Relaxed surfaces of Y2GaTe (P63/mmc)

Miller indices refer to the conventional cell with roughly a = 4.2 Å, c = 14.9 Å. A slab's termination, or an adsorbate's site, needn't be the most stable one. Unless it was free, the lattice is the bulk crystal's, which may come from another functional.

A (10-13) slab (16 Ga, 16 Te and 32 Y atoms), relaxed in r2SCAN+rVV10:
64
Lattice="8.1778 0 0 2.0445 18.7243 0 0 0 26.964" pbc="T T F"
Te 2.044 18.681 7.221
Y 1.957 2.06 7.901
Y 6.22 2.061 7.899
Y 2.047 11.349 8.761
Y 6.131 11.361 8.762
Te 2.044 8.434 9.04
Te 6.134 8.445 9.038
Ga 4.089 3.406 9.344
Ga 8.177 3.511 9.416
Y 2.043 5.514 10.046
Y 6.134 5.516 10.042
Ga 8.186 12.438 10.345
Ga 4.082 12.436 10.351
Te 4.12 16.801 10.369
Te 8.147 16.799 10.372
Y 8.177 0.34 10.476
Y 6.132 14.542 10.543
Y 2.046 14.57 10.489
Y 4.09 0.396 10.632
Ga 2.033 2.582 10.75
Ga 6.145 2.578 10.748
Y 4.091 9.35 11.259
Y 8.177 9.361 11.257
Te 4.092 6.422 12.085
Te 8.174 6.446 12.092
Y 8.179 3.446 12.734
Y 4.087 3.425 12.754
Ga 2.046 10.116 13.374
Ga 6.132 10.104 13.447
Y 4.089 12.323 13.398
Y 8.177 12.323 13.397
Ga 8.18 0.584 13.518
Te 2.044 14.707 13.456
Te 6.133 14.705 13.508
Ga 4.087 0.572 13.59
Y 4.089 17.09 13.566
Y 8.178 17.09 13.567
Y 6.132 7.242 14.23
Y 2.046 7.263 14.21
Te 6.137 4.242 14.872
Te 2.041 4.266 14.879
Y 2.043 1.338 15.705
Y 6.134 1.327 15.707
Ga 4.101 8.106 16.215
Ga 8.166 8.11 16.216
Y 2.043 10.292 16.332
Y 2.045 14.871 16.421
Y 6.134 10.348 16.488
Y 6.132 14.842 16.475
Te 4.058 12.611 16.595
Te 8.208 12.613 16.592
Ga 4.096 16.976 16.613
Ga 8.17 16.974 16.619
Y 4.09 5.174 16.918
Y 8.177 5.172 16.922
Ga 6.134 7.177 17.548
Ga 2.045 7.282 17.62
Te 8.177 2.243 17.926
Te 4.089 2.254 17.924
Y 2.046 18.051 18.202
Y 6.131 18.063 18.203
Y 4.176 8.628 19.064
Y 8.092 8.627 19.065
Te 6.134 10.731 19.743

A (0001) slab (4 Ga, 4 Te and 8 Y atoms), relaxed in r2SCAN+rVV10:
16
Lattice="4.0889 0 0 0 7.0822 0 0 0 30.719" pbc="T T F"
Te 0 6.966 7.698
Y 2.044 1.041 9.547
Y 0 4.804 9.728
Ga 0 2.377 11.419
Ga 2.044 5.85 11.565
Y 2.044 1.186 13.326
Y 0 4.728 13.438
Te 0 0.04 15.342
Te 2.044 3.501 15.377
Y 2.044 5.895 17.281
Y 0 2.355 17.393
Ga 0 4.773 19.154
Ga 2.044 1.164 19.3
Y 2.044 5.819 20.991
Y 0 2.5 21.172
Te 2.044 3.658 23.021

A (10-17) slab (24 Ga, 24 Te and 48 Y atoms), relaxed in r2SCAN+rVV10 with the first 36 atoms held:
96
Lattice="8.1778 0 0 2.0445 29.1921 0 0 0 26.5223" pbc="T T F"
Y 2.044 0.078 11.391
Y 6.133 0.078 11.391
Te 4.089 18.23 11.521
Te 8.178 18.23 11.521
Y 4.089 7.19 11.651
Y 8.178 7.19 11.651
Y 4.089 21.285 11.962
Y 8.178 21.285 11.962
Ga 4.089 24.275 12.3
Ga 8.178 24.275 12.3
Te 4.089 2.131 12.456
Te 8.178 2.131 12.456
Ga 2.044 9.178 12.612
Ga 6.133 9.178 12.612
Y 2.044 12.168 12.949
Y 6.133 12.168 12.949
Y 2.044 26.263 13.261
Y 6.133 26.263 13.261
Te 2.044 15.223 13.391
Te 6.133 15.223 13.391
Y 2.044 4.183 13.521
Y 6.133 4.183 13.521
Y 2.044 18.278 13.833
Y 6.133 18.278 13.833
Ga 2.044 21.268 14.17
Ga 6.133 21.268 14.17
Te 4.089 28.316 14.326
Te 8.178 28.316 14.326
Ga 4.089 6.171 14.482
Ga 8.178 6.171 14.482
Y 4.089 9.161 14.82
Y 8.178 9.161 14.82
Y 4.089 23.256 15.132
Y 8.178 23.256 15.132
Te 4.089 12.216 15.261
Te 8.178 12.216 15.261
Te 4.092 24.415 7.681
Te 8.176 24.53 7.671
Y 8.497 13.175 7.802
Y 2.14 6.389 8.074
Ga 7.457 15.89 8.356
Y 4.065 27.209 8.433
Y 8.186 27.363 8.383
Ga 6.14 1.229 8.59
Te 4.212 8.326 8.618
Te 8.231 8.292 8.591
Y 5.527 13.702 8.822
Ga 3.899 0.244 9.011
Y 1.895 17.994 9.325
Y 6.146 18.229 9.364
Y 8.152 3.036 9.555
Y 4.12 3.114 9.608
Te 2.038 21.035 9.576
Te 6.126 21.209 9.608
Ga 2.37 13.446 9.694
Y 6.273 10.244 9.828
Y 2.132 10.256 9.814
Y 2.021 24.118 9.854
Y 6.148 24.228 9.879
Te 6.169 5.177 10.493
Ga 8.174 12.336 10.525
Ga 2.042 27.195 10.51
Ga 6.132 27.261 10.484
Te 2.034 5.149 10.681
Ga 4.183 12.167 10.879
Y 8.202 15.17 11.118
Y 4.071 15.239 11.29
Ga 4.05 20.063 15.132
Y 8.174 1.135 15.295
Y 4.09 1.151 15.294
Y 4.21 15.149 15.681
Y 8.403 15.26 15.806
Ga 8.154 4.084 16.049
Ga 4.11 4.096 16.07
Ga 8.39 18.254 16.321
Te 2.07 25.33 16.343
Te 6.097 25.378 16.289
Y 6.132 6.36 16.548
Y 2.043 6.237 16.562
Ga 6.216 17.065 16.782
Y 1.888 20.79 17.113
Te 2.045 9.119 17.245
Y 6.097 20.251 17.202
Y 4.089 27.597 17.205
Y 8.17 27.557 17.208
Te 6.132 9.318 17.252
Y 3.188 17.793 17.293
Y 2.062 12.119 17.377
Y 6.109 12.392 17.396
Y 2.045 2.567 17.701
Y 6.129 2.6 17.711
Ga 2.418 14.879 17.833
Ga 4.108 0.385 18.043
Ga 8.147 0.38 18.043
Te 7.871 22.418 18.138
Te 3.858 19.936 19.25
